Relaxed surfaces of ScSnAu (F-43m)

Miller indices refer to the conventional cell with roughly a = 6.4 Å. A slab's termination, or an adsorbate's site, needn't be the most stable one. Unless it was free, the lattice is the bulk crystal's, which may come from another functional.

A (100) slab with H added as an adsorbate (6 Au, 1 H, 6 Sc and 6 Sn atoms), relaxed in RPBE with the first 11 atoms held:
19
Lattice="6.5703 0 0 0 6.5703 0 0 0 24.7555" pbc="T T F"
Au 1.643 4.928 6.639
Sn 3.42 0.133 7.719
Sn 6.435 3.152 7.719
Sc 6.442 0.133 7.935
Sc 3.414 3.153 7.935
Au 1.643 1.643 9.512
Au 4.928 4.928 9.506
Sc 3.287 0 11.128
Sn 6.567 0 11.128
Sn 3.289 3.285 11.128
Sc 6.569 3.285 11.128
Au 4.924 1.637 12.756
Au 1.636 4.924 12.752
Sc 3.315 3.318 14.368
Sc 6.403 6.403 14.442
Sn 6.463 3.373 14.465
Sn 3.371 6.463 14.464
Au 1.559 1.56 15.697
H 0.334 0.335 16.327

A (100) slab with H added as an adsorbate (6 Au, 1 H, 6 Sc and 6 Sn atoms), relaxed in RPBE with the first 11 atoms held:
19
Lattice="6.5703 0 0 0 6.5703 0 0 0 24.7555" pbc="T T F"
Au 1.643 4.928 6.639
Sn 3.42 0.133 7.719
Sn 6.435 3.152 7.719
Sc 6.442 0.133 7.935
Sc 3.414 3.153 7.935
Au 1.643 1.643 9.512
Au 4.928 4.928 9.506
Sc 3.287 0 11.128
Sn 6.567 0 11.128
Sn 3.289 3.285 11.128
Sc 6.569 3.285 11.128
Au 4.928 1.643 12.754
Au 1.643 4.928 12.75
H 4.928 4.928 13.673
Sc 3.57 3.573 14.311
Sc 6.285 6.283 14.311
Sn 6.531 3.322 14.493
Sn 3.324 6.533 14.493
Au 1.643 1.643 15.742

A (100) slab with S added as an adsorbate (6 Au, 1 S, 6 Sc and 6 Sn atoms), relaxed in RPBE with the first 11 atoms held:
19
Lattice="6.5703 0 0 0 6.5703 0 0 0 24.7555" pbc="T T F"
Au 1.643 4.928 6.639
Sn 3.42 0.133 7.719
Sn 6.435 3.152 7.719
Sc 6.442 0.133 7.935
Sc 3.414 3.153 7.935
Au 1.643 1.643 9.512
Au 4.928 4.928 9.506
Sc 3.287 0 11.128
Sn 6.567 0 11.128
Sn 3.289 3.285 11.128
Sc 6.569 3.285 11.128
Au 4.965 1.684 12.763
Au 1.603 4.892 12.757
Sn 3.416 6.439 14.256
Sn 0.299 2.99 14.371
Sc 3.63 3.505 14.533
Sc 6.352 6.227 14.53
Au 1.905 1.379 15.804
S 5.506 4.351 16.04

A (100) slab with S added as an adsorbate (6 Au, 1 S, 6 Sc and 6 Sn atoms), relaxed in RPBE with the first 11 atoms held:
19
Lattice="6.5703 0 0 0 6.5703 0 0 0 24.7555" pbc="T T F"
Au 1.643 4.928 6.639
Sn 3.42 0.133 7.719
Sn 6.435 3.152 7.719
Sc 6.442 0.133 7.935
Sc 3.414 3.153 7.935
Au 1.643 1.643 9.512
Au 4.928 4.928 9.506
Sc 3.287 0 11.128
Sn 6.567 0 11.128
Sn 3.289 3.285 11.128
Sc 6.569 3.285 11.128
Au 4.921 1.645 12.769
Au 1.644 4.922 12.762
Sn 6.505 3.338 14.419
Sc 3.349 3.355 14.399
Sn 3.335 6.505 14.419
Sc 6.348 6.349 14.606
Au 1.612 1.619 15.787
S 0.068 0.068 16.914

A (100) slab (6 Au, 6 Sc and 6 Sn atoms), relaxed in RPBE with the first 11 atoms held:
18
Lattice="6.5703 0 0 0 6.5703 0 0 0 24.7555" pbc="T T F"
Au 1.643 4.928 6.639
Sn 3.42 0.133 7.719
Sn 6.435 3.152 7.719
Sc 6.442 0.133 7.935
Sc 3.414 3.153 7.935
Au 1.643 1.643 9.512
Au 4.928 4.928 9.506
Sc 3.287 0 11.128
Sn 6.567 0 11.128
Sn 3.289 3.285 11.128
Sc 6.569 3.285 11.128
Au 1.644 4.926 12.747
Au 4.929 1.642 12.752
Sc 3.415 3.413 14.324
Sc 6.446 6.437 14.324
Sn 6.444 3.41 14.544
Sn 3.419 6.438 14.54
Au 1.648 1.637 15.629
